Relaxed point defects in Rb5Ba3WSb3O16 (P1)

Each is one defect in a periodic cell, named by the atoms that it adds and removes. Nearby atoms may have rearranged, and its site needn't be the most stable one. Unless it was free, the lattice is the bulk crystal's, which may come from another functional.

One O vacancy (Ba9O47Rb15Sb9W3), relaxed in r2SCAN:
83
Lattice="6.3472 8.0608 0.041 12.7211 16.1557 10.8957 25.3198 8.1147 0.0876" pbc="T T T"
O 6.834 5.943 0.631
O 13.092 5.937 0.652
O 9.61 8.892 0.676
O 15.916 8.875 0.737
O 22.182 8.905 0.814
O 25.75 14.013 0.763
W 6.461 4.231 0.884
Rb 12.814 8.642 0.916
Rb 19.073 8.648 0.966
W 19.105 12.281 0.965
W 25.403 12.294 0.985
Rb 31.763 16.741 1.005
O 4.973 3.953 1.825
O 14.172 11.558 1.793
O 26.787 11.559 1.82
O 20.462 11.588 1.878
O 17.596 11.986 1.867
O 23.924 11.971 1.922
Rb 9.422 6.157 2.296
Rb 22.102 14.211 2.38
Rb 28.393 14.202 2.447
Ba 9.741 10.146 3.111
Ba 15.994 10.12 3.27
Ba 28.641 18.174 3.353
O 11.183 7.811 3.537
O 23.841 15.912 3.624
O 30.242 15.912 3.602
O 20.537 16.298 3.628
O 7.954 8.314 3.727
O 26.861 16.266 3.686
Sb 18.96 16.492 4.62
Rb 12.418 12.877 4.741
Rb 18.912 12.884 4.694
Sb 25.281 16.514 4.662
Sb 31.621 16.56 4.693
O 22.128 12.631 4.754
O 15.879 12.698 4.754
O 34.749 20.517 4.829
Rb 31.684 20.956 4.809
O 12.074 10.186 5.004
O 24.814 18.292 5.07
O 31.159 18.327 5.136
O 21.593 18.129 6.126
Rb 15.798 15.429 6.197
O 19.066 15.532 6.248
O 27.99 18.067 6.218
Rb 22.121 15.457 6.269
O 12.757 15.561 6.28
O 25.373 15.562 6.296
Rb 34.74 23.324 6.363
Sb 9.448 11.511 6.453
Sb 22.119 19.903 6.465
Sb 28.414 19.881 6.487
O 11 12.328 7.303
O 23.709 20.213 7.44
O 29.986 20.263 7.464
O 26.967 20.549 7.513
O 33.303 20.524 7.478
O 20.689 20.584 7.505
Ba 19.162 18.198 7.713
Ba 25.508 18.127 7.763
Ba 38.044 26.265 7.878
Ba 12.524 14.149 8.552
Ba 25.237 22.241 8.616
Ba 31.579 22.206 8.627
O 17.36 16.65 8.79
O 30.041 24.701 8.917
O 36.362 24.738 9.044
O 14.324 16.231 9.066
O 33.309 24.23 9.224
O 26.988 24.262 9.17
Rb 15.974 19.633 10.005
Sb 28.664 24.042 10.027
Sb 22.341 24.061 9.964
Rb 22.334 19.605 10.072
Sb 34.966 24.056 10.118
O 19.035 19.621 10.171
O 25.383 19.593 10.214
O 22.865 22.277 10.217
Rb 34.951 27.678 10.158
O 29.177 22.254 10.276
O 37.977 27.717 10.254
O 41.868 30.346 10.428
